Relaxed structures from a DFT study of an adatom of Mo on free-standing monolayer MoS2 (2H) under 2% biaxial compression

They can include metastable forms and reference structures, such as a clean host or a free molecule. Learned potentials proposed many of the starting structures, and made any amorphous part.

A slab (Mo37S72, charge +2, net moment 4 μB), relaxed in r2SCAN+rVV10:
109
Lattice="18.6531 0 0 -9.3265 16.154 0 0 0 19" pbc="T T F"
S 3.101 1.797 7.148
S 6.209 1.799 7.114
S 9.322 1.798 7.096
S 12.435 1.798 7.108
S 15.542 1.796 7.132
S -1.556 4.469 7.139
S 1.557 4.463 7.149
S 4.659 4.483 7.122
S 7.766 4.49 7.1
S 10.875 4.491 7.094
S 13.987 4.486 7.109
S -3.11 7.174 7.104
S 0.003 7.161 7.119
S 3.11 7.171 7.116
S 6.217 7.18 7.108
S 9.321 7.184 7.1
S 12.43 7.182 7.097
S -4.669 9.874 7.101
S -1.553 9.867 7.1
S 1.561 9.867 7.107
S 4.671 9.875 7.116
S 7.774 9.878 7.122
S 10.872 9.878 7.115
S -6.232 12.57 7.128
S -3.116 12.568 7.105
S 0.004 12.565 7.1
S 3.126 12.57 7.118
S 6.239 12.574 7.148
S -4.674 15.265 7.127
S -1.558 15.26 7.101
S 1.558 15.259 7.103
S 4.677 15.266 7.137
S 0.001 1.785 7.191
S 9.321 12.57 7.15
S -7.784 15.263 7.177
S 7.782 15.26 7.19
Mo 3.124 0.008 8.732
Mo 6.224 0.003 8.691
Mo 9.325 0.004 8.676
Mo 12.426 0.007 8.693
Mo 15.529 0.033 8.736
Mo 4.671 2.697 8.711
Mo 7.773 2.696 8.68
Mo 10.873 2.698 8.676
Mo 13.975 2.701 8.701
Mo 17.062 2.687 8.737
Mo -0.002 5.376 8.714
Mo 3.115 5.386 8.707
Mo 6.22 5.386 8.688
Mo 9.323 5.387 8.675
Mo 12.427 5.388 8.677
Mo 15.533 5.389 8.694
Mo -1.556 8.073 8.683
Mo 1.556 8.074 8.69
Mo 4.665 8.076 8.69
Mo 7.772 8.074 8.688
Mo 10.878 8.075 8.681
Mo 13.986 8.076 8.677
Mo -3.109 10.767 8.677
Mo 0.001 10.768 8.677
Mo 3.112 10.769 8.69
Mo 6.219 10.764 8.707
Mo 9.326 10.761 8.712
Mo 12.436 10.763 8.692
Mo 10.882 13.446 8.734
Mo -4.663 13.462 8.697
Mo -1.553 13.463 8.677
Mo 1.556 13.465 8.682
Mo 4.669 13.467 8.713
Mo 0.001 -0.001 8.754
Mo 1.574 2.686 8.755
Mo 7.786 13.449 8.755
S 3.148 1.801 10.313
S 6.24 1.797 10.271
S 9.325 1.797 10.255
S 12.409 1.805 10.267
S 15.495 1.822 10.311
S -1.579 4.514 10.288
S 1.568 4.514 10.298
S 4.679 4.499 10.28
S 7.778 4.489 10.259
S 10.873 4.492 10.254
S 13.968 4.505 10.268
S -3.117 7.19 10.262
S -0.004 7.188 10.271
S 3.112 7.189 10.273
S 6.22 7.178 10.267
S 9.328 7.173 10.26
S 12.432 7.18 10.256
S -4.656 9.864 10.259
S -1.554 9.873 10.255
S 1.551 9.874 10.262
S 4.656 9.864 10.273
S 7.769 9.852 10.281
S 10.89 9.853 10.272
S -6.193 12.538 10.284
S 6.199 12.539 10.298
S 9.34 12.529 10.314
S -3.098 12.558 10.259
S -0.001 12.563 10.255
S 3.099 12.563 10.27
S -7.706 15.22 10.336
S -4.628 15.249 10.283
S -1.544 15.254 10.258
S 1.541 15.258 10.261
S 4.627 15.264 10.287
S -0.022 1.854 10.353
S 7.708 15.246 10.352
Mo 18.585 0.043 11.906

A slab (Mo37S72, charge +2, net moment 2 μB), relaxed in r2SCAN+rVV10:
109
Lattice="18.6531 0 0 -9.3265 16.154 0 0 0 19" pbc="T T F"
S 0.003 1.79 7.211
S 3.108 1.799 7.186
S 6.214 1.8 7.167
S 9.326 1.798 7.154
S 12.437 1.798 7.162
S 15.541 1.799 7.173
S -1.553 4.475 7.188
S 1.556 4.472 7.196
S 4.662 4.486 7.174
S 7.771 4.49 7.157
S 10.88 4.49 7.153
S 13.99 4.487 7.165
S -3.108 7.175 7.165
S 0.003 7.164 7.177
S 3.111 7.173 7.173
S 6.219 7.181 7.165
S 9.325 7.182 7.16
S 12.433 7.181 7.159
S -4.667 9.871 7.165
S -1.554 9.867 7.164
S 1.56 9.867 7.167
S 4.67 9.872 7.173
S 7.776 9.875 7.178
S 10.875 9.875 7.174
S -6.231 12.565 7.188
S -3.118 12.568 7.167
S 0.002 12.563 7.161
S 3.122 12.567 7.173
S 6.234 12.568 7.196
S 9.325 12.566 7.196
S -7.769 15.253 7.206
S -4.67 15.265 7.181
S -1.555 15.259 7.158
S 1.557 15.257 7.158
S 4.672 15.262 7.181
S 7.775 15.254 7.209
Mo 6.227 0.005 8.745
Mo 9.328 0.003 8.734
Mo 12.429 0.005 8.743
Mo 7.776 2.696 8.737
Mo 10.878 2.697 8.733
Mo 6.223 5.386 8.743
Mo 9.327 5.385 8.734
Mo 12.43 5.386 8.736
Mo 15.538 5.385 8.749
Mo -1.555 8.073 8.745
Mo 1.557 8.073 8.749
Mo 4.667 8.075 8.748
Mo 7.774 8.073 8.746
Mo 10.88 8.073 8.742
Mo 13.988 8.074 8.74
Mo -3.11 10.768 8.741
Mo 0.001 10.768 8.739
Mo 3.112 10.769 8.747
Mo -1.554 13.464 8.737
Mo 1.557 13.464 8.74
Mo 3.121 0.025 8.775
Mo 15.537 0.034 8.768
Mo 1.576 2.679 8.791
Mo 4.672 2.697 8.761
Mo 13.981 2.697 8.753
Mo 17.069 2.677 8.776
Mo 0.001 5.374 8.766
Mo 3.116 5.384 8.759
Mo 6.22 10.763 8.76
Mo 9.327 10.762 8.768
Mo 12.436 10.761 8.753
Mo 7.787 13.45 8.795
Mo 10.871 13.444 8.786
Mo -4.667 13.464 8.756
Mo 4.671 13.465 8.761
Mo -9.324 16.151 8.754
S 6.239 1.799 10.325
S 9.328 1.797 10.312
S 12.417 1.801 10.32
S -1.572 4.498 10.337
S 1.568 4.501 10.346
S 4.679 4.497 10.333
S 7.78 4.488 10.317
S 10.877 4.489 10.313
S 13.975 4.498 10.324
S -3.113 7.183 10.322
S -0.001 7.183 10.329
S 3.113 7.185 10.329
S 6.222 7.176 10.324
S 9.329 7.172 10.319
S 12.434 7.176 10.317
S -4.656 9.863 10.322
S -1.553 9.872 10.318
S 1.553 9.873 10.322
S 4.658 9.865 10.329
S 7.77 9.853 10.336
S 10.888 9.852 10.332
S -6.199 12.54 10.339
S 6.204 12.545 10.347
S -3.101 12.562 10.32
S 0 12.565 10.315
S 3.103 12.565 10.325
S -4.634 15.259 10.331
S -1.543 15.257 10.316
S 1.547 15.259 10.316
S 4.641 15.266 10.33
S -0.012 1.814 10.391
S 3.141 1.808 10.361
S 15.511 1.812 10.354
S 9.33 12.533 10.366
S -7.728 15.242 10.366
S 7.734 15.26 10.38
Mo 9.322 16.15 11.847

A slab (Mo37S72, charge +2), relaxed in r2SCAN+rVV10:
109
Lattice="18.6531 0 0 -9.3265 16.154 0 0 0 19" pbc="T T F"
S 0.001 1.814 7.249
S 3.113 1.797 7.243
S 6.218 1.797 7.239
S 9.327 1.796 7.231
S 12.436 1.797 7.238
S 15.541 1.797 7.242
S 4.665 4.485 7.239
S 7.773 4.487 7.228
S 10.881 4.487 7.228
S 13.989 4.486 7.239
S -3.11 7.179 7.237
S 0.001 7.174 7.243
S 3.111 7.179 7.237
S 6.22 7.178 7.231
S 9.327 7.179 7.228
S 12.435 7.179 7.231
S -4.664 9.87 7.237
S -1.555 9.871 7.237
S 1.556 9.871 7.237
S 4.665 9.87 7.237
S 7.775 9.871 7.239
S 10.879 9.871 7.239
S -6.217 12.56 7.249
S -3.113 12.567 7.242
S 0 12.565 7.236
S 3.114 12.566 7.242
S 6.218 12.56 7.249
S 9.327 12.559 7.242
S -7.755 15.247 7.248
S 7.756 15.247 7.248
S -4.66 15.259 7.25
S -1.554 15.258 7.236
S 1.554 15.258 7.236
S 4.66 15.259 7.249
S -1.557 4.489 7.25
S 1.559 4.489 7.25
Mo 0 0 8.784
Mo 3.123 0.018 8.837
Mo 6.226 0.004 8.82
Mo 9.327 0.003 8.812
Mo 12.428 0.004 8.819
Mo 15.531 0.018 8.836
Mo 1.578 2.695 8.838
Mo 4.67 2.696 8.826
Mo 7.776 2.696 8.811
Mo 10.878 2.696 8.81
Mo 13.984 2.696 8.825
Mo 17.076 2.695 8.837
Mo 0.001 5.383 8.827
Mo 3.117 5.389 8.82
Mo 6.223 5.385 8.811
Mo 9.327 5.384 8.806
Mo 12.431 5.385 8.811
Mo 15.537 5.389 8.82
Mo -1.556 8.076 8.816
Mo 1.557 8.076 8.816
Mo 4.667 8.075 8.813
Mo 7.775 8.072 8.811
Mo 10.88 8.072 8.811
Mo 13.987 8.075 8.813
Mo -3.11 10.768 8.816
Mo 0.001 10.769 8.814
Mo 3.111 10.768 8.816
Mo 6.218 10.76 8.819
Mo 9.327 10.762 8.825
Mo 12.436 10.761 8.82
Mo 7.781 13.44 8.836
Mo 10.873 13.44 8.837
Mo -4.664 13.462 8.827
Mo -1.554 13.463 8.816
Mo 1.555 13.463 8.815
Mo 4.665 13.462 8.826
S 0 1.806 10.384
S 3.132 1.807 10.418
S 6.234 1.8 10.396
S 9.327 1.799 10.389
S 12.421 1.8 10.395
S 15.522 1.807 10.417
S -1.566 4.507 10.404
S 1.567 4.507 10.405
S 4.677 4.497 10.396
S 7.778 4.49 10.388
S 10.877 4.49 10.388
S 13.978 4.497 10.396
S -3.113 7.185 10.395
S 0.001 7.185 10.397
S 3.114 7.186 10.395
S 6.222 7.177 10.39
S 9.327 7.174 10.388
S 12.432 7.177 10.389
S -4.66 9.864 10.394
S -1.553 9.872 10.393
S 1.555 9.872 10.392
S 4.661 9.865 10.394
S 7.77 9.856 10.396
S 10.884 9.856 10.396
S -6.206 12.543 10.404
S 6.207 12.544 10.403
S 9.327 12.539 10.417
S -3.103 12.561 10.396
S 0.001 12.563 10.392
S 3.104 12.561 10.396
S -7.762 15.25 10.383
S -4.639 15.257 10.404
S -1.546 15.257 10.394
S 1.547 15.257 10.394
S 4.64 15.257 10.403
S 7.761 15.25 10.382
Mo 9.326 16.152 11.772

A slab (Mo37S72, net moment 6 μB), relaxed in r2SCAN+rVV10:
109
Lattice="18.6531 0 0 -9.3265 16.154 0 0 0 19" pbc="T T F"
S 0 1.787 7.022
S 3.109 1.793 7.014
S 6.218 1.794 7.01
S 9.327 1.794 7.011
S 12.436 1.792 7.016
S 15.544 1.786 7.024
S -1.554 4.483 7.015
S 1.554 4.486 7.012
S 4.663 4.487 7.01
S 7.773 4.486 7.01
S 10.882 4.486 7.011
S 13.99 4.485 7.014
S -3.109 7.179 7.012
S 0.001 7.18 7.012
S 3.11 7.181 7.013
S 6.219 7.179 7.014
S 9.325 7.179 7.014
S 12.434 7.18 7.013
S -4.667 9.874 7.014
S -1.554 9.873 7.012
S 1.559 9.875 7.016
S 4.67 9.875 7.024
S 7.772 9.873 7.026
S 10.873 9.875 7.021
S -6.225 12.569 7.021
S -3.11 12.565 7.012
S 0.002 12.565 7.014
S 3.116 12.569 7.025
S 6.229 12.571 7.05
S 9.314 12.57 7.05
S -7.775 15.255 7.026
S -4.665 15.257 7.014
S -1.554 15.257 7.011
S 1.557 15.257 7.016
S 4.666 15.255 7.029
S 7.771 15.243 7.051
Mo 0.006 0.001 8.609
Mo 3.114 0.003 8.594
Mo 6.219 0 8.588
Mo 9.325 0 8.59
Mo 12.431 0.003 8.597
Mo 15.539 0.002 8.611
Mo -1.554 2.691 8.598
Mo 1.557 2.694 8.593
Mo 4.665 2.693 8.588
Mo 7.772 2.691 8.587
Mo 10.88 2.693 8.59
Mo 13.988 2.694 8.595
Mo -3.109 5.385 8.59
Mo 0 5.385 8.59
Mo 3.109 5.384 8.588
Mo 6.218 5.382 8.588
Mo 9.327 5.382 8.589
Mo 12.435 5.384 8.589
Mo -4.663 8.077 8.589
Mo -1.554 8.077 8.589
Mo 1.555 8.077 8.59
Mo 4.664 8.073 8.593
Mo 7.772 8.069 8.594
Mo 10.881 8.073 8.592
Mo -6.219 10.77 8.596
Mo -3.109 10.77 8.589
Mo 0 10.77 8.59
Mo 3.11 10.77 8.599
Mo 6.22 10.762 8.61
Mo 9.325 10.762 8.608
Mo -7.768 13.466 8.608
Mo -4.661 13.463 8.592
Mo -1.554 13.462 8.589
Mo 1.552 13.464 8.595
Mo 4.66 13.465 8.612
Mo 7.771 13.461 8.639
S 0.006 1.809 10.178
S 3.115 1.799 10.169
S 6.219 1.795 10.165
S 9.325 1.796 10.166
S 12.43 1.799 10.171
S 15.54 1.809 10.179
S -1.554 4.491 10.169
S 1.556 4.49 10.167
S 4.664 4.486 10.165
S 7.772 4.484 10.165
S 10.881 4.487 10.167
S 13.989 4.491 10.168
S -3.108 7.18 10.166
S -0.001 7.18 10.166
S 3.107 7.177 10.167
S 6.217 7.171 10.169
S 9.328 7.172 10.169
S 12.437 7.177 10.167
S -4.661 9.871 10.168
S -1.555 9.871 10.166
S 1.552 9.87 10.169
S 4.655 9.859 10.178
S 7.772 9.853 10.187
S 10.89 9.86 10.176
S 6.181 12.541 10.232
S 9.364 12.541 10.229
S -6.203 12.561 10.176
S -3.106 12.564 10.167
S -0.004 12.564 10.168
S 3.094 12.562 10.179
S -7.758 15.265 10.186
S -4.658 15.259 10.169
S -1.555 15.257 10.167
S 1.548 15.259 10.172
S 4.65 15.264 10.189
S 7.773 15.298 10.232
Mo 7.773 13.458 11.99

A slab (Mo37S72, net moment 4 μB), relaxed in r2SCAN+rVV10:
109
Lattice="18.6531 0 0 -9.3265 16.154 0 0 0 19" pbc="T T F"
S -0.005 1.791 7.224
S 3.111 1.792 7.21
S 6.224 1.795 7.209
S 9.336 1.794 7.221
S 12.443 1.784 7.241
S -1.561 4.478 7.222
S 1.552 4.487 7.205
S 4.669 4.489 7.207
S 7.779 4.489 7.217
S 10.884 4.485 7.227
S 13.988 4.48 7.229
S -3.116 7.177 7.218
S -0.004 7.179 7.209
S 3.109 7.181 7.208
S 6.227 7.186 7.225
S 9.325 7.187 7.234
S 12.43 7.182 7.228
S -4.676 9.874 7.226
S -1.558 9.871 7.213
S 1.558 9.876 7.217
S 4.67 9.877 7.236
S 10.865 9.882 7.248
S -6.227 12.562 7.231
S -3.111 12.562 7.213
S 0.004 12.565 7.217
S 3.121 12.57 7.246
S -7.768 15.256 7.224
S -4.663 15.255 7.214
S -1.547 15.257 7.214
S 1.569 15.258 7.236
S 15.544 1.775 7.251
S 7.772 9.877 7.255
S 6.231 12.573 7.314
S 9.295 12.579 7.307
S 4.673 15.248 7.272
S 7.769 15.228 7.307
Mo 0.034 0.006 8.812
Mo 3.115 0.003 8.799
Mo 6.222 0.001 8.788
Mo 9.327 0 8.8
Mo 12.436 -0.001 8.832
Mo -1.552 2.691 8.81
Mo 1.56 2.699 8.787
Mo 4.668 2.693 8.783
Mo 7.775 2.692 8.791
Mo 10.882 2.692 8.806
Mo 13.99 2.695 8.817
Mo -3.109 5.385 8.799
Mo 0 5.385 8.787
Mo 3.109 5.383 8.782
Mo 6.219 5.382 8.791
Mo 9.328 5.383 8.802
Mo 12.436 5.385 8.804
Mo -4.664 8.077 8.8
Mo -1.557 8.076 8.789
Mo 1.551 8.074 8.786
Mo 4.658 8.067 8.796
Mo 7.772 8.074 8.82
Mo 10.882 8.076 8.812
Mo 6.215 10.743 8.838
Mo -3.11 10.769 8.793
Mo -0.004 10.767 8.791
Mo 3.103 10.764 8.811
Mo 9.312 10.761 8.843
Mo 12.432 10.772 8.813
Mo -7.758 13.488 8.818
Mo -4.658 13.462 8.794
Mo -1.556 13.461 8.79
Mo 1.546 13.459 8.808
Mo 15.538 0 8.855
Mo 4.645 13.461 8.857
Mo 7.762 13.461 8.897
S 0.023 1.816 10.379
S 3.117 1.805 10.365
S 6.218 1.796 10.364
S 9.321 1.795 10.376
S 12.43 1.804 10.395
S 15.543 1.82 10.404
S -1.549 4.495 10.374
S 1.558 4.492 10.362
S 4.661 4.485 10.361
S 7.769 4.483 10.371
S 10.88 4.488 10.38
S 13.992 4.497 10.384
S -3.105 7.182 10.374
S -0.002 7.178 10.364
S 3.099 7.168 10.365
S 6.209 7.165 10.379
S 9.33 7.17 10.388
S 12.441 7.178 10.383
S 4.637 9.836 10.39
S -4.658 9.872 10.378
S -1.557 9.869 10.368
S 1.541 9.86 10.372
S 7.769 9.853 10.419
S 10.89 9.86 10.4
S 3.065 12.549 10.4
S -6.196 12.573 10.385
S -3.105 12.563 10.369
S -0.015 12.558 10.373
S -7.751 15.271 10.399
S -4.652 15.26 10.369
S -1.558 15.255 10.368
S 1.539 15.254 10.39
S 4.652 15.261 10.429
S 6.07 12.462 10.541
S 9.408 12.554 10.521
S 7.818 15.36 10.512
Mo 7.736 13.463 11.795

A slab (Mo37S72, net moment 6 μB), relaxed in r2SCAN+rVV10:
109
Lattice="18.6531 0 0 -9.3265 16.154 0 0 0 19" pbc="T T F"
S -0.007 1.792 6.941
S 3.109 1.796 6.92
S 6.219 1.794 6.916
S 9.328 1.794 6.918
S 12.438 1.796 6.924
S 15.552 1.792 6.945
S -1.554 4.478 6.938
S 1.555 4.487 6.921
S 4.664 4.487 6.916
S 7.774 4.487 6.915
S 10.882 4.487 6.92
S 13.99 4.486 6.925
S -3.108 7.173 6.926
S -0.002 7.174 6.925
S 3.108 7.18 6.916
S 6.218 7.179 6.914
S 9.328 7.179 6.915
S 12.437 7.179 6.919
S -4.663 9.871 6.919
S -1.554 9.87 6.92
S 1.554 9.872 6.919
S 4.662 9.872 6.916
S 7.772 9.871 6.915
S 10.883 9.871 6.916
S -6.222 12.567 6.922
S -3.11 12.564 6.919
S 0.002 12.565 6.919
S 3.113 12.568 6.923
S 6.219 12.564 6.919
S 9.326 12.564 6.919
S -7.781 15.261 6.933
S -4.668 15.258 6.922
S -1.553 15.256 6.918
S 1.561 15.259 6.924
S 4.673 15.262 6.936
S 7.773 15.266 6.94
Mo 0 0.001 8.524
Mo 3.108 0.004 8.503
Mo 6.218 0 8.495
Mo 9.327 0 8.496
Mo 12.438 0.004 8.506
Mo 15.547 0 8.526
Mo -1.553 2.691 8.528
Mo 1.562 2.696 8.495
Mo 4.668 2.693 8.493
Mo 7.773 2.692 8.493
Mo 10.878 2.693 8.497
Mo 13.984 2.696 8.5
Mo 0.003 5.382 8.506
Mo 3.112 5.388 8.494
Mo 6.219 5.385 8.492
Mo 9.326 5.385 8.493
Mo 12.433 5.387 8.498
Mo 15.542 5.382 8.508
Mo -4.664 8.077 8.498
Mo -1.554 8.077 8.5
Mo 1.555 8.077 8.496
Mo 4.664 8.077 8.492
Mo 7.772 8.075 8.492
Mo 10.881 8.076 8.494
Mo -6.218 10.769 8.495
Mo -3.109 10.769 8.496
Mo 0 10.769 8.496
Mo 3.109 10.769 8.495
Mo 6.217 10.765 8.493
Mo 9.328 10.765 8.493
Mo -4.664 13.462 8.497
Mo -1.554 13.462 8.495
Mo 1.555 13.462 8.498
Mo 4.668 13.461 8.504
Mo 7.772 13.454 8.493
Mo 10.877 13.461 8.503
S 0.007 1.797 10.119
S 3.119 1.8 10.077
S 6.22 1.795 10.071
S 9.324 1.795 10.073
S 12.427 1.8 10.081
S 15.542 1.796 10.12
S -1.553 4.499 10.094
S 1.565 4.492 10.079
S 4.668 4.489 10.069
S 7.772 4.488 10.07
S 10.877 4.489 10.073
S 13.981 4.492 10.083
S -3.111 7.182 10.078
S 0.003 7.182 10.077
S 3.112 7.181 10.072
S 6.219 7.179 10.069
S 9.325 7.179 10.07
S 12.433 7.182 10.075
S -4.664 9.873 10.073
S -1.554 9.874 10.075
S 1.555 9.872 10.072
S 4.664 9.869 10.071
S 7.772 9.868 10.069
S 10.881 9.87 10.072
S -6.217 12.562 10.074
S -3.108 12.564 10.073
S -0.001 12.564 10.074
S 3.109 12.561 10.075
S 6.219 12.553 10.077
S 9.326 12.553 10.076
S 4.655 15.25 10.091
S 7.773 15.25 10.117
S -7.762 15.25 10.09
S -4.66 15.257 10.074
S -1.555 15.257 10.072
S 1.552 15.257 10.076
Mo 17.121 0.881 12.086

A slab (Mo37S72, net moment 2 μB), relaxed in r2SCAN+rVV10:
109
Lattice="18.6531 0 0 -9.3265 16.154 0 0 0 19" pbc="T T F"
S -0.002 1.796 7.239
S 3.107 1.796 7.234
S 6.217 1.8 7.228
S 9.326 1.8 7.229
S 12.436 1.796 7.234
S 15.545 1.796 7.239
S -1.555 4.481 7.24
S 1.553 4.487 7.236
S 4.664 4.492 7.235
S 7.772 4.494 7.235
S 10.879 4.492 7.235
S 13.99 4.487 7.236
S -3.109 7.176 7.235
S -0.001 7.176 7.235
S 3.109 7.18 7.237
S 6.221 7.188 7.245
S 9.322 7.188 7.245
S 12.434 7.18 7.237
S -4.666 9.869 7.235
S -1.555 9.867 7.23
S 1.556 9.869 7.234
S 4.664 9.872 7.244
S 10.879 9.872 7.244
S -6.213 12.558 7.23
S -3.108 12.561 7.224
S -0.003 12.561 7.224
S 3.103 12.558 7.23
S -7.768 15.259 7.227
S -4.666 15.259 7.228
S -1.555 15.259 7.224
S 1.555 15.259 7.228
S 4.658 15.259 7.226
S 7.772 9.876 7.25
S 6.214 12.562 7.257
S 9.329 12.562 7.257
S 7.771 15.247 7.255
Mo 3.11 0.001 8.812
Mo 6.219 0.002 8.803
Mo 9.324 0.002 8.803
Mo 12.432 0.001 8.812
Mo 1.555 2.694 8.813
Mo 4.664 2.694 8.809
Mo 7.771 2.695 8.807
Mo 10.879 2.694 8.809
Mo 13.987 2.694 8.813
Mo 17.098 2.687 8.819
Mo -3.11 5.383 8.814
Mo -0.001 5.383 8.814
Mo 3.108 5.385 8.813
Mo 6.218 5.387 8.815
Mo 9.325 5.387 8.815
Mo 12.435 5.384 8.813
Mo -4.662 8.075 8.813
Mo -1.555 8.075 8.811
Mo 1.552 8.075 8.812
Mo 4.659 8.075 8.818
Mo 7.771 8.082 8.83
Mo 10.884 8.075 8.818
Mo -6.215 10.769 8.816
Mo -3.107 10.768 8.806
Mo -0.003 10.768 8.806
Mo 3.105 10.769 8.816
Mo 6.215 10.766 8.832
Mo 9.328 10.766 8.832
Mo 7.772 13.445 8.803
Mo -7.755 13.472 8.814
Mo -4.656 13.462 8.803
Mo -1.555 13.462 8.8
Mo 1.546 13.462 8.803
Mo 4.645 13.473 8.814
Mo -9.306 16.148 8.816
Mo 6.195 16.148 8.815
S 0.007 1.795 10.392
S 3.112 1.797 10.387
S 6.219 1.794 10.383
S 9.324 1.794 10.383
S 12.43 1.797 10.387
S 15.535 1.795 10.392
S -1.555 4.485 10.392
S 1.555 4.488 10.391
S 4.663 4.486 10.389
S 7.771 4.485 10.389
S 10.88 4.486 10.389
S 13.988 4.487 10.391
S -3.108 7.179 10.39
S -0.002 7.179 10.39
S 3.103 7.177 10.392
S 6.213 7.178 10.397
S 9.329 7.178 10.397
S 12.44 7.177 10.392
S -4.658 9.871 10.388
S -1.555 9.872 10.385
S 1.548 9.871 10.388
S 4.65 9.862 10.399
S 7.771 9.878 10.413
S 10.893 9.862 10.399
S -6.196 12.567 10.388
S -3.104 12.564 10.38
S -0.006 12.564 10.38
S 3.086 12.567 10.388
S 7.771 15.247 10.416
S -7.764 15.257 10.398
S -4.656 15.257 10.382
S -1.555 15.257 10.378
S 1.546 15.257 10.381
S 4.654 15.257 10.398
S 9.413 12.55 10.481
S 6.13 12.551 10.481
Mo 7.772 13.441 11.776

A slab (Mo37S72, charge +1, net moment 5 μB), relaxed in r2SCAN+rVV10:
109
Lattice="18.6531 0 0 -9.3265 16.154 0 0 0 19" pbc="T T F"
S 3.106 1.792 7.123
S 6.215 1.796 7.098
S 9.328 1.796 7.089
S 12.44 1.796 7.1
S 15.549 1.793 7.124
S -1.555 4.475 7.112
S 1.556 4.475 7.112
S 4.664 4.482 7.098
S 7.773 4.486 7.088
S 10.882 4.487 7.089
S 13.991 4.482 7.1
S -3.11 7.176 7.091
S 0 7.171 7.095
S 3.11 7.176 7.091
S 6.22 7.178 7.089
S 9.327 7.179 7.089
S 12.434 7.178 7.09
S -4.667 9.872 7.092
S -1.556 9.871 7.088
S 1.556 9.871 7.088
S 4.667 9.873 7.091
S 7.776 9.874 7.099
S 10.877 9.874 7.099
S -6.228 12.569 7.112
S -3.116 12.568 7.096
S 0 12.566 7.088
S 3.116 12.568 7.095
S 6.228 12.569 7.112
S 9.326 12.568 7.123
S -4.672 15.262 7.112
S -1.557 15.258 7.091
S 1.558 15.259 7.092
S 4.674 15.263 7.114
S 0.001 1.776 7.171
S -7.788 15.265 7.17
S 7.789 15.266 7.171
Mo 3.124 0.007 8.712
Mo 6.224 0.001 8.677
Mo 9.327 0.001 8.667
Mo 12.43 0.002 8.678
Mo 15.531 0.007 8.713
Mo 1.57 2.702 8.712
Mo 4.671 2.695 8.687
Mo 7.775 2.694 8.669
Mo 10.879 2.694 8.669
Mo 13.984 2.696 8.688
Mo 17.086 2.702 8.713
Mo 0.001 5.384 8.684
Mo 3.114 5.388 8.676
Mo 6.221 5.385 8.668
Mo 9.327 5.384 8.666
Mo 12.433 5.385 8.67
Mo 15.54 5.388 8.678
Mo -1.555 8.077 8.667
Mo 1.556 8.077 8.667
Mo 4.665 8.076 8.666
Mo 7.773 8.073 8.669
Mo 10.88 8.073 8.669
Mo 13.988 8.076 8.667
Mo -3.109 10.768 8.668
Mo 0 10.769 8.664
Mo 3.109 10.768 8.667
Mo 6.217 10.763 8.677
Mo 9.326 10.762 8.687
Mo 12.436 10.763 8.678
Mo 7.771 13.445 8.712
Mo 10.882 13.444 8.712
Mo -4.663 13.461 8.684
Mo -1.554 13.462 8.668
Mo 1.554 13.462 8.668
Mo 4.664 13.461 8.685
Mo 0.001 0 8.762
S 9.327 1.795 10.245
S 7.776 4.489 10.245
S 10.878 4.489 10.245
S -3.112 7.187 10.247
S 0 7.189 10.249
S 3.112 7.187 10.247
S 6.219 7.178 10.245
S 9.327 7.175 10.245
S 12.434 7.179 10.246
S -4.658 9.865 10.248
S -1.553 9.872 10.243
S 1.553 9.872 10.243
S 4.658 9.865 10.247
S -3.101 12.559 10.249
S 0 12.562 10.243
S 3.101 12.559 10.249
S -1.546 15.255 10.247
S 1.546 15.255 10.248
S 3.132 1.807 10.281
S 6.233 1.797 10.255
S 12.421 1.798 10.255
S 15.523 1.808 10.283
S 0.002 1.882 10.329
S -1.565 4.516 10.268
S 1.567 4.516 10.268
S 4.674 4.498 10.254
S 13.98 4.498 10.255
S 7.768 9.857 10.255
S 10.885 9.857 10.255
S -6.199 12.539 10.268
S 6.199 12.54 10.268
S 9.326 12.538 10.282
S -7.696 15.212 10.328
S 7.698 15.212 10.329
S -4.632 15.252 10.268
S 4.633 15.252 10.268
Mo 0.005 -0.001 11.912
